Relaxed structures from a DFT study of randomly placed Si atoms on Co sites in CoSi (P213); 12.0 per 100 lattice sites, or 24% of the Co sites

They can include metastable forms, forms that only their symmetry keeps from distorting, and reference structures, such as a clean host or a free molecule. Many lattices were held, and may come from another functional. Learned potentials proposed many of the starting structures, and made any amorphous part.

A periodic cell (73 Co and 119 Si atoms), relaxed in PBEsol with the lattice free:
192
Lattice="4.5294 -8.7503 4.5854 13.4273 4.2083 -0.172 -0.3215 4.6576 14.6242" pbc="T T T"
Co 4.979 0.649 0.712
Si 10.425 2.764 0.812
Si 1.477 -1.479 0.898
Co 12.694 2.74 1.522
Si 11.785 0.565 1.572
Co 8.222 2.812 1.644
Si 2.823 0.638 1.687
Co 3.774 -1.552 1.769
Si 7.259 0.712 1.769
Co 8.056 -1.516 1.866
Si 13.999 1.471 2.949
Si 5.013 1.567 2.933
Co 10.455 3.776 2.905
Si 14.814 -0.955 2.979
Co 10.364 -0.587 3.039
Si 9.543 -2.787 3.146
Co 1.465 -0.662 3.081
Si 9.554 1.59 3.054
Co 6.037 -5.044 3.166
Si 5.142 -2.791 3.179
Co 5.914 -0.488 3.303
Si 12.656 3.639 3.628
Co 2.754 1.512 3.748
Si 12.165 -3.188 3.83
Co 11.775 1.564 3.848
Si 8.16 3.771 3.763
Si 3.853 -4.963 3.899
Co 16.195 -2.779 3.902
Si 12.434 -0.731 3.872
Si 3.66 -0.586 3.884
Si 8.261 -4.83 4.038
Co 2.845 -2.827 3.999
Co 7.302 -2.74 4.026
Si 8.147 -0.552 4.034
Co 7.25 1.686 3.973
Co 14.082 0.395 4.949
Si 5.833 3.12 5.098
Co 13.995 -3.853 5.179
Si 10.433 -1.423 5.25
Co 9.623 0.803 5.207
Si 14.698 2.714 5.165
Co 5.141 -8.101 5.335
Si 10.501 -5.873 5.339
Co 9.733 -3.641 5.285
Si 10.293 3.068 5.251
Si 5.944 -5.812 5.373
Co 5.092 -3.577 5.379
Si 14.907 -1.72 5.388
Si 6.177 -1.497 5.539
Si 5.343 0.771 5.528
Si 0.278 1.078 5.505
Co 3.751 2.438 5.771
Si 2.876 -3.875 5.997
Si 16.336 -3.822 6.034
Co 12.712 -1.62 6.04
Si 2.592 0.611 6.038
Si 11.95 0.72 5.975
Co 8.203 -5.918 6.06
Si 3.865 -1.681 6.059
Si 11.457 5.296 6.135
Co 3.824 -5.93 6.229
Si 11.904 -3.743 6.248
Si 7.408 -3.64 6.163
Si 7.708 1.295 6.195
Co 8.347 -1.534 6.34
Si 12.539 3.222 6.367
Si 14.211 1.537 7.237
Si 6.686 3.457 7.185
Co 8.832 3.965 7.214
Co 6.403 -0.136 7.334
Co 15.048 -0.642 7.417
Co 10.661 -0.488 7.35
Si 5.171 -7.239 7.531
Co 6.117 -4.968 7.497
Co 10.457 -5.005 7.492
Si 9.829 -2.755 7.452
Si 14.122 -2.829 7.503
Si 9.951 1.964 7.463
Co 2.483 -0.998 7.661
Si 3.77 2.596 8.016
Co 12.142 1.744 8.06
Si 0.228 2.294 8.058
Si 12.795 -0.555 8.217
Si 8.519 -0.149 8.222
Si 8.258 -5.066 8.338
Co 11.455 6.123 8.262
Si 3.966 -5.057 8.367
Co 11.885 -2.71 8.369
Co 7.742 1.991 8.414
Si 5.537 -2.93 8.459
Co 16.412 -2.916 8.456
Si 2.876 -2.996 8.582
Si 2.133 1.012 8.657
Si 12.429 4.08 8.674
Si 7.695 -2.276 8.755
Si 4.486 -0.715 8.772
Si 5.647 1.334 8.972
Co 5.487 3.782 9.06
Si 10.044 4.545 9.086
Si 7.767 4.15 9.432
Co 14.18 0.829 9.507
Co 10.031 0.947 9.485
Co 13.99 -3.583 9.633
Co 9.475 -3.457 9.598
Si 10.607 -1.233 9.625
Si 6.161 -5.669 9.715
Si 15.022 -1.324 9.653
Si 1.851 -1.128 9.964
Co 8.482 -1.024 10.449
Si 12.101 0.914 10.433
Co 12.804 -1.239 10.465
Si 8.071 1.193 10.498
Si 10.681 2.838 10.548
Si 13.958 5.167 10.526
Si 10.802 6.478 10.456
Co 3.938 -5.619 10.644
Si 11.878 -3.3 10.579
Co 13.013 3.153 10.643
Si 5.553 -3.553 10.756
Si 3.062 -3.379 10.948
Co 4.691 0.387 10.905
Si 7.849 -4.186 11.011
Si 4.944 4.834 10.974
Si 5.39 2.496 11.065
Si 6.381 -0.965 11.22
Si 1.446 3.04 11.176
Si 14.017 -2.625 11.818
Co 14.932 -0.405 11.766
Si 14.365 1.821 11.785
Si 7.373 5.155 11.817
Co 12.638 7.243 11.825
Co 10.553 -1.192 11.942
Si 11.839 4.869 11.882
Co 3.078 -1.345 11.991
Si 2.651 0.914 11.954
Si 9.95 -3.27 12.074
Co 3.463 3.085 12.107
Si 7.548 2.339 12.487
Si 4.917 -2.42 12.7
Si 8.384 -1.423 12.691
Si 9.849 3.099 12.78
Si 12.517 -1.169 12.882
Co 14.479 3.889 13.043
Co 5.797 3.829 13.051
Co 1.333 4.341 13.175
Si 9.344 5.572 13.158
Si 16.438 -0.538 13.449
Co 5.513 -0.437 13.387
Si 4.755 1.659 13.402
Si 13.705 6.018 13.354
Si 7.929 -3.776 13.481
Si 10.06 0.332 13.472
Si 5.555 -4.465 13.733
Si 13.125 0.943 13.807
Co 15.384 1.482 13.762
Si 12.181 8.3 13.814
Si 7.546 0.417 13.942
Si 12.327 3.847 14.037
Co 11.411 6.114 14.046
Co 6.979 6.06 14.142
Si 3.266 -0.574 14.153
Si 3.441 3.816 14.168
Co 2.433 1.747 14.26
Co 11.16 2.019 14.325
Si 7.724 3.884 14.366
Co 11.172 -2.591 14.459
Si 14.478 2.862 15.201
Si 12.846 -1.245 15.302
Si 5.758 -1.257 15.501
Si 5.609 3.077 15.51
Co 13.718 5.02 15.531
Co 9.163 5.289 15.497
Si 9.882 -1.251 15.643
Co 4.712 0.85 15.556
Co 9.1 0.832 15.6
Si 9.883 3.129 15.626
Si 15.698 0.354 15.701
Si 4.651 -3.606 15.825
Si 7.179 -3.355 15.998
Si 11.566 0.681 16.034
Co 3.297 -1.722 16.185
Si 2.578 0.913 16.391
Si 6.955 0.982 16.415
Co 12.597 2.74 16.579
Co 7.921 -1.324 16.771
Co 14.455 -1.146 16.844
Si 14.11 1.064 17.44
Si 9.533 -2.6 17.788
Co 10.349 -0.229 17.773
Si 4.641 -2.432 17.945
Si 12.684 -0.856 18.348
Si 7.137 -2.555 18.539

A periodic cell (73 Co and 119 Si atoms), relaxed in PBEsol with the lattice free:
192
Lattice="0.3402 -9.0974 -9.7468 0.6603 -8.4781 9.1272 -13.6864 -3.6375 -0.3972" pbc="T T T"
Co -12.652 -12.233 -9.2
Co -4.927 -10.424 -9.132
Si -10.401 -12.116 -8.471
Si -2.569 -10.578 -8.467
Co -7.003 -9.048 -7.787
Si -1.021 -8.456 -7.772
Co -0.248 -10.708 -7.618
Co -7.264 -13.482 -7.372
Si -7.986 -11.246 -7.388
Co -11.635 -13.428 -6.975
Si -4.663 -9.507 -7.049
Si -12.582 -11.419 -6.911
Si -12.589 -15.714 -6.741
Co -5.669 -11.503 -6.68
Si -9.172 -8.891 -6.669
Si -3.153 -7.506 -6.45
Co -10.382 -11.008 -6.377
Si -9.442 -13.393 -6.304
Co -2.331 -9.614 -6.285
Si -3.441 -11.587 -6.248
Co -5.515 -7.636 -6.147
Co -10.32 -15.558 -6.028
Si -0.121 -9.761 -5.498
Co -0.95 -7.519 -5.52
Si -6.925 -9.55 -5.426
Co -8.049 -11.959 -5.308
Co -1.362 -12.025 -5.269
Si -7.094 -14.107 -5.152
Co -12.316 -7.861 -5.184
Co -8.061 -7.43 -5.15
Si -11.509 -14.139 -4.687
Si -0.609 -5.351 -4.739
Co -12.324 -16.423 -4.573
Co -12.377 -11.949 -4.647
Si -11.451 -9.844 -4.604
Co -9.181 -9.697 -4.546
Si -5.562 -11.38 -4.425
Si -10.198 -7.486 -4.444
Si -4.074 -8.557 -4.28
Si -10.027 -11.903 -4.201
Co -9.2 -14.166 -4.063
Si -2.147 -10.218 -4.038
Si -6.11 -7.22 -4.008
Si -2.825 -6.386 -3.921
Si -9.993 -16.292 -3.819
Si -2.079 -15.084 -3.711
Si -3.155 -12.707 -3.672
Si -5.466 -5.022 -3.603
Co -7.026 -12.901 -3.258
Co 0.124 -10.571 -3.299
Si -0.829 -8.095 -3.288
Si -5.142 -13.975 -3.209
Si -7.662 -10.747 -3.222
Co 0.162 -14.967 -3.086
Si -0.647 -12.691 -3.113
Si -12.914 -8.388 -2.992
Co -4.065 -10.551 -2.94
Si -7.505 -15.304 -2.765
Co -7.518 -8.55 -2.842
Co -6.878 -17.613 -2.632
Co -11.181 -13.109 -2.557
Si -12.629 -10.752 -2.5
Si -9.703 -9.365 -2.486
Si -8.471 -6.533 -2.504
Co -11.228 -17.602 -2.419
Si -12.074 -15.444 -2.366
Si -10.846 -6.312 -2.381
Co -1.147 -5.929 -2.399
Co -7.582 -4.466 -2.45
Si -1.893 -3.751 -2.253
Si -12.113 -19.885 -2.223
Co -3.676 -5.087 -2.183
Si -5.394 -8.876 -2.073
Co -5.139 -15.84 -2.024
Si -8.883 -13.281 -2.008
Co -1.816 -9.643 -1.859
Si -5.6 -11.858 -1.756
Si -8.993 -17.643 -1.674
Co -2 -13.856 -1.702
Si -2.861 -16.077 -1.51
Co -9.757 -15.307 -1.534
Si -2.842 -11.653 -1.408
Si -10.187 -11.323 -1.391
Si -13.196 -6.595 -1.398
Si 0.271 -9.627 -1.173
Si -5.73 -4.74 -1.207
Si 0.286 -13.989 -0.973
Co -7.839 -11.517 -1.033
Si -2.09 -7.59 -1.032
Si -4.427 -6.928 -0.995
Co -6.831 -6.804 -0.999
Co -0.567 -16.13 -0.861
Si -4.278 -13.876 -0.883
Co -0.539 -11.808 -0.916
Si -10.082 -4.557 -0.878
Si -4.118 -2.809 -0.863
Si -10.52 -8.047 -0.821
Si -7.636 -9.182 -0.677
Si -6.67 -18.677 -0.559
Si -6.856 -16.206 -0.556
Si -11.223 -13.932 -0.423
Co -12.203 -11.707 -0.413
Si -11.097 -18.504 -0.276
Si -0.857 -5.189 -0.223
Si -0.829 -0.773 -0.225
Co -11.892 -16.328 -0.125
Co -1.719 -2.909 -0.067
Si -12.216 -9.437 0.116
Si -3.271 -4.998 0.062
Co -8.636 -3.218 0.225
Si -4.921 -9.344 0.342
Si -7.89 -5.414 0.32
Si -6.878 -12.874 0.411
Co -8.804 -18.481 0.495
Si -9.702 -16.404 0.505
Si -4.628 -16.067 0.462
Si -1.881 -10.312 0.45
Co -2.568 -16.934 0.587
Si -1.763 -14.783 0.588
Si -8.895 -14.148 0.551
Co -2.683 -12.706 0.583
Co -8.813 -7.62 0.608
Si -12.191 -5.277 0.585
Co -13.157 -7.428 0.752
Si -9.205 -11.557 0.886
Co -5.437 -5.675 0.917
Si -6.25 -3.353 0.877
Co 0.516 -10.434 1.034
Si -0.628 -8.097 0.96
Si -6.564 -7.688 1.127
Co 0.578 -14.837 1.243
Si -0.319 -12.637 1.238
Si -4.463 -11.527 1.182
Co -5.086 -13.832 1.263
Co -9.921 -5.241 1.347
Co -3.974 -3.453 1.417
Si -10.918 -7.203 1.489
Co -10.852 -12.988 1.614
Si -9.643 -9.403 1.61
Si -4.06 -7.443 1.748
Si -6.847 -15.217 1.899
Si -1.998 -6.164 1.905
Si -11.591 -15.165 1.951
Si -11.969 -10.984 2.004
Si -11.459 -17.592 2.116
Si -1.633 -3.662 2.128
Co -9.367 -15.094 2.527
Si -2.334 -11.665 2.617
Co -1.38 -9.601 2.589
Si -8.508 -6.54 2.698
Co -1.595 -13.882 2.76
Si -12.891 -13.193 2.768
Si -7.82 -10.936 2.773
Co -11.813 -8.784 2.782
Co -7.706 -8.683 2.779
Si -6.088 -12.544 2.854
Si -5.181 -4.633 2.992
Si -3.849 -13.961 3.141
Co -0.086 -11.714 3.321
Co -6.267 -6.532 3.335
Si -9.534 -12.869 3.423
Si -5.443 -8.713 3.395
Si -0.571 -7.514 3.424
Si -4.477 -10.952 3.686
Co -10.679 -10.84 3.936
Si -9.762 -8.661 3.889
Si -2.876 -4.954 3.941
Si -2.833 -8.572 3.998
Si -0.388 -5.183 4.425
Si -7.306 -13.697 4.514
Co -2.966 -12.428 4.68
Si -12.595 -14.535 4.785
Si -1.372 -10.621 4.794
Co -8.346 -11.669 4.91
Si -7.496 -9.428 4.912
Co -8.242 -7.232 4.938
Si -12.623 -12.096 5.092
Si -11.838 -9.46 5.214
Si -5.75 -7.353 5.465
Si -5.991 -11.142 5.606
Si -10.287 -11.733 5.969
Si -3.385 -10.248 6.004
Co -9.529 -9.496 6.004
Co -3.535 -7.969 6.123
Si -1.18 -8.016 6.65
Co -0.247 -10.141 6.772
Si -8.092 -10.92 7.159
Co -11.563 -12.997 7.349
Si -4.898 -8.941 7.672
Co -5.873 -10.974 7.875
Co -2.412 -9.249 8.122
Co -10.243 -10.806 8.16
